Relaxed surfaces of SnTe3 (P4/mmm)

Miller indices refer to the conventional cell with roughly a = 4.5 Å, c = 6.4 Å. A slab's termination, or an adsorbate's site, needn't be the most stable one. Unless it was free, the lattice is the bulk crystal's, which may come from another functional.

A (001) slab (2 Sn and 6 Te atoms), relaxed in r2SCAN+rVV10 with the first 4 atoms held:
8
Lattice="4.474 0 0 0 4.474 0 0 0 23.8119" pbc="T T F"
Te 0 0 10.317
Te 2.237 2.237 10.317
Sn 0 0 13.495
Te 2.237 2.237 13.495
Te 2.237 2.237 7.069
Sn 0 0 7.297
Te 0 0 16.527
Te 2.237 2.237 16.745

A (001) slab (4 Sn and 12 Te atoms), relaxed in r2SCAN+rVV10 with the first 4 atoms held:
16
Lattice="4.474 0 0 0 8.9479 0 0 0 26.9892" pbc="T T F"
Sn 0 0 13.495
Te 2.237 2.237 13.495
Sn 0 4.474 13.495
Te 2.237 6.711 13.495
Te 2.237 6.985 7.43
Sn 0 8.93 7.359
Te 2.237 2.382 9.862
Te 0 0.188 10.308
Te 0 4.466 10.319
Te 2.237 6.762 10.431
Te 2.237 2.288 16.558
Te 0 4.662 16.681
Te 0 8.94 16.671
Te 2.237 6.856 17.127
Te 2.237 2.511 19.559
Sn 0 4.456 19.63

A (114) slab (8 Sn and 24 Te atoms), relaxed in r2SCAN+rVV10:
32
Lattice="6.3271 0 0 0 14.1602 0 0 0 24.2179" pbc="T T F"
Te 0 5.688 7.149
Sn 3.164 5.359 7.27
Te 0 12.805 7.392
Te 3.164 12.646 7.48
Te 3.164 2.567 8.088
Sn 0 2.937 8.343
Te 3.164 10.01 8.35
Te 0 10.114 8.55
Te 0 7.207 9.766
Te 3.164 6.832 9.86
Te 0 0.028 10.027
Sn 3.164 0.076 10.047
Te 0 4.067 11.152
Sn 0 11.291 11.401
Te 3.164 4.17 11.532
Te 3.164 11.497 11.665
Te 0 8.392 12.553
Te 0 1.558 12.685
Sn 3.164 8.597 12.817
Te 3.164 1.661 13.065
Sn 0 5.652 14.171
Te 3.164 5.7 14.191
Te 0 13.056 14.358
Te 3.164 12.681 14.452
Te 3.164 9.774 15.668
Sn 3.164 2.791 15.875
Te 0 9.878 15.868
Te 0 3.161 16.13
Te 0 7.242 16.738
Te 3.164 7.083 16.826
Sn 0 0.369 16.948
Te 3.164 0.04 17.069

A (111) slab (6 Sn and 18 Te atoms), relaxed in r2SCAN+rVV10 with the first 8 atoms held:
24
Lattice="6.3271 0 0 3.1636 7.0985 0 0 0 29.8561" pbc="T T F"
Te 3.164 2.869 12.804
Sn 6.327 2.869 12.804
Te 3.164 5.713 14.22
Te 6.327 5.713 14.22
Sn 3.164 1.459 15.636
Te 6.327 1.459 15.636
Te 3.164 4.303 17.052
Te 6.327 4.303 17.052
Te 3.164 5.865 7.243
Sn 6.327 5.749 7.379
Te 6.327 1.482 8.361
Te 3.164 1.323 8.64
Sn 3.164 4.433 9.835
Te 6.327 4.194 9.888
Te 3.164 7.053 11.537
Te 3.164 0.101 11.582
Sn 6.327 0.045 18.523
Te 6.327 7.009 18.506
Te 6.327 2.905 19.807
Te 3.164 3.115 20.009
Sn 6.327 5.93 21.283
Te 3.164 5.946 21.401
Te 3.164 1.607 22.453
Te 6.327 1.581 22.519

A (113) slab (7 Sn and 21 Te atoms), relaxed in r2SCAN+rVV10 with the first 12 atoms held:
28
Lattice="6.3271 0 0 3.1636 11.4217 0 0 0 27.4807" pbc="T T F"
Te 3.164 7.932 11.54
Te 6.327 7.932 11.54
Sn 3.164 0.907 12.42
Te 6.327 0.907 12.42
Te 3.164 5.303 13.3
Te 6.327 5.303 13.3
Sn 3.164 9.7 14.18
Te 6.327 9.7 14.18
Te 3.164 2.674 15.06
Te 6.327 2.674 15.06
Te 3.164 7.071 15.94
Sn 6.327 7.071 15.94
Sn 6.327 8.637 7.359
Te 3.164 8.882 7.396
Te 6.327 6.074 8.738
Sn 3.164 6.342 8.955
Te 6.327 10.404 9.762
Te 3.164 10.678 9.774
Te 3.164 3.52 10.821
Sn 6.327 3.603 10.785
Te 6.327 0.048 16.644
Te 3.164 0.026 16.838
Te 6.327 4.403 17.634
Sn 3.164 4.676 17.686
Te 6.327 8.851 18.496
Te 3.164 9.063 18.764
Te 6.327 6.308 19.994
Te 3.164 6.542 20.058

A (210) slab (14 Sn and 42 Te atoms), relaxed in r2SCAN+rVV10:
56
Lattice="6.3546 0 0 0 20.0082 0 0 0 28.2857" pbc="T T F"
Sn 0 0.089 7.346
Te 3.177 0.073 7.361
Te 0 2.9 8.138
Te 3.177 2.995 8.145
Te 0 12.911 8.19
Te 3.177 12.956 8.4
Sn 0 15.74 9.146
Te 3.177 15.945 9.098
Te 3.177 5.775 9.32
Sn 0 5.978 9.382
Te 3.177 9.122 10.031
Te 3.177 18.854 9.993
Te 0 19.009 10.088
Te 0 8.963 10.194
Sn 0 1.952 11.106
Te 3.177 11.857 11.089
Sn 0 12.054 11.067
Te 3.177 1.953 11.27
Te 0 15.021 12.036
Te 0 4.983 12.148
Te 3.177 4.91 12.206
Te 3.177 14.892 12.23
Sn 0 8.065 13.058
Sn 0 18.101 13.095
Te 3.177 18.134 13.122
Te 3.177 7.832 13.223
Te 0 1 14.143
Te 3.177 1 14.143
Te 0 11.004 14.143
Te 3.177 11.004 14.143
Te 3.177 14.177 15.063
Sn 0 3.908 15.19
Te 3.177 3.875 15.163
Sn 0 13.944 15.228
Te 3.177 7.117 16.055
Te 0 17.026 16.138
Te 3.177 17.099 16.08
Te 0 6.988 16.25
Te 3.177 0.048 17.015
Sn 0 0.049 17.18
Sn 0 9.955 17.219
Te 3.177 10.152 17.196
Te 0 13.046 18.091
Te 0 3 18.198
Te 3.177 3.155 18.293
Te 3.177 12.887 18.255
Sn 0 16.031 18.904
Te 3.177 16.234 18.966
Sn 0 6.269 19.14
Te 3.177 6.064 19.187
Te 3.177 9.053 19.886
Te 0 9.098 20.096
Te 3.177 19.014 20.141
Te 0 19.109 20.148
Sn 0 1.912 20.94
Te 3.177 1.928 20.924

A (103) slab (7 Sn and 21 Te atoms), relaxed in r2SCAN+rVV10 with the first 12 atoms held:
28
Lattice="4.474 0 0 0 14.8502 0 0 0 28.6385" pbc="T T F"
Te 2.237 4.741 11.926
Te 0 12.166 11.926
Sn 0 2.719 12.883
Te 2.237 10.144 12.883
Te 2.237 0.697 13.841
Te 0 8.122 13.841
Te 2.237 6.101 14.798
Sn 0 13.526 14.798
Te 0 4.079 15.755
Te 2.237 11.504 15.755
Te 2.237 2.057 16.712
Sn 0 9.482 16.712
Sn 0 0.387 7.095
Te 2.237 2.787 7.938
Te 2.237 13.367 8.177
Sn 0 10.784 9.261
Te 0 1.65 9.665
Te 2.237 8.876 9.89
Te 2.237 14.538 10.748
Sn 0 6.744 11.15
Te 2.237 7.404 17.413
Te 0 14.736 17.703
Te 2.237 12.957 18.647
Sn 0 5.378 18.694
Te 2.237 3.396 19.288
Te 0 10.616 19.462
Te 2.237 8.733 20.515
Te 0 6.832 21.248

A (102) slab (6 Sn and 18 Te atoms), relaxed in r2SCAN+rVV10 with the first 8 atoms held:
24
Lattice="4.474 0 0 0 10.9748 0 0 0 28.5278" pbc="T T F"
Sn 0 0.032 12.321
Te 0 5.519 12.321
Te 2.237 3.695 13.616
Te 2.237 9.183 13.616
Te 0 1.871 14.912
Sn 0 7.359 14.912
Te 2.237 0.048 16.207
Te 2.237 5.535 16.207
Te 0 1.766 7.206
Sn 0 7.468 7.335
Te 2.237 10.972 8.228
Te 2.237 5.806 8.387
Sn 0 3.554 9.514
Te 0 9.328 9.596
Te 2.237 2.078 11.111
Te 2.237 7.355 11.246
Sn 0 3.649 17.563
Te 0 9.313 17.585
Te 2.237 1.83 18.809
Te 2.237 7.009 19.232
Sn 0 10.689 20.228
Te 0 5.191 20.367
Te 2.237 3.304 21.293
Te 2.237 8.899 21.294

A (201) slab (14 Sn and 42 Te atoms), relaxed in r2SCAN+rVV10 with the first 20 atoms held:
56
Lattice="8.9479 0 0 0 13.4737 0 0 0 29.0504" pbc="T T F"
Te 2.237 3.766 12.415
Te 6.711 3.766 12.415
Sn 0 10.503 12.415
Sn 4.474 10.503 12.415
Te 0 0.026 13.47
Te 4.474 0.026 13.47
Te 2.237 6.763 13.47
Te 6.711 6.763 13.47
Sn 0 3.023 14.525
Sn 4.474 3.023 14.525
Te 2.237 9.76 14.525
Te 6.711 9.76 14.525
Te 0 6.02 15.58
Te 4.474 6.02 15.58
Te 2.237 12.757 15.58
Te 6.711 12.757 15.58
Te 2.237 2.28 16.635
Te 6.711 2.28 16.635
Sn 0 9.017 16.635
Sn 4.474 9.017 16.635
Te 2.147 0.47 6.926
Te 8.894 8.847 7.313
Te 6.586 5.538 8.245
Sn 4.255 12.336 8.215
Te 2.153 5.396 8.267
Sn 0.112 12.02 8.259
Te 6.616 8.374 8.815
Te 5.03 1.549 8.985
Te 2.133 8.152 9.016
Te 0.4 1.472 9.123
Sn 8.811 4.689 10.134
Sn 4.422 4.683 10.157
Te 2.238 11.281 10.21
Te 6.711 11.239 10.388
Te 6.776 1.048 11.136
Te 2.194 1.038 11.333
Te 4.333 7.502 11.368
Te 8.778 7.421 11.502
Te 4.304 12.098 17.548
Te 6.668 5.008 17.718
Te 8.807 12.017 17.683
Te 2.302 4.998 17.914
Te 2.237 8.28 18.662
Te 6.712 8.239 18.841
Sn 4.337 1.356 18.917
Sn 8.896 1.363 18.894
Te 4.874 4.574 19.928
Te 6.607 11.368 20.034
Te 0.556 4.497 20.065
Te 2.142 11.145 20.235
Te 2.112 0.508 20.805
Te 6.627 0.65 20.783
Sn 8.729 7.183 20.836
Sn 4.586 7.499 20.792
Te 4.42 10.672 21.737
Te 6.621 5.576 22.125
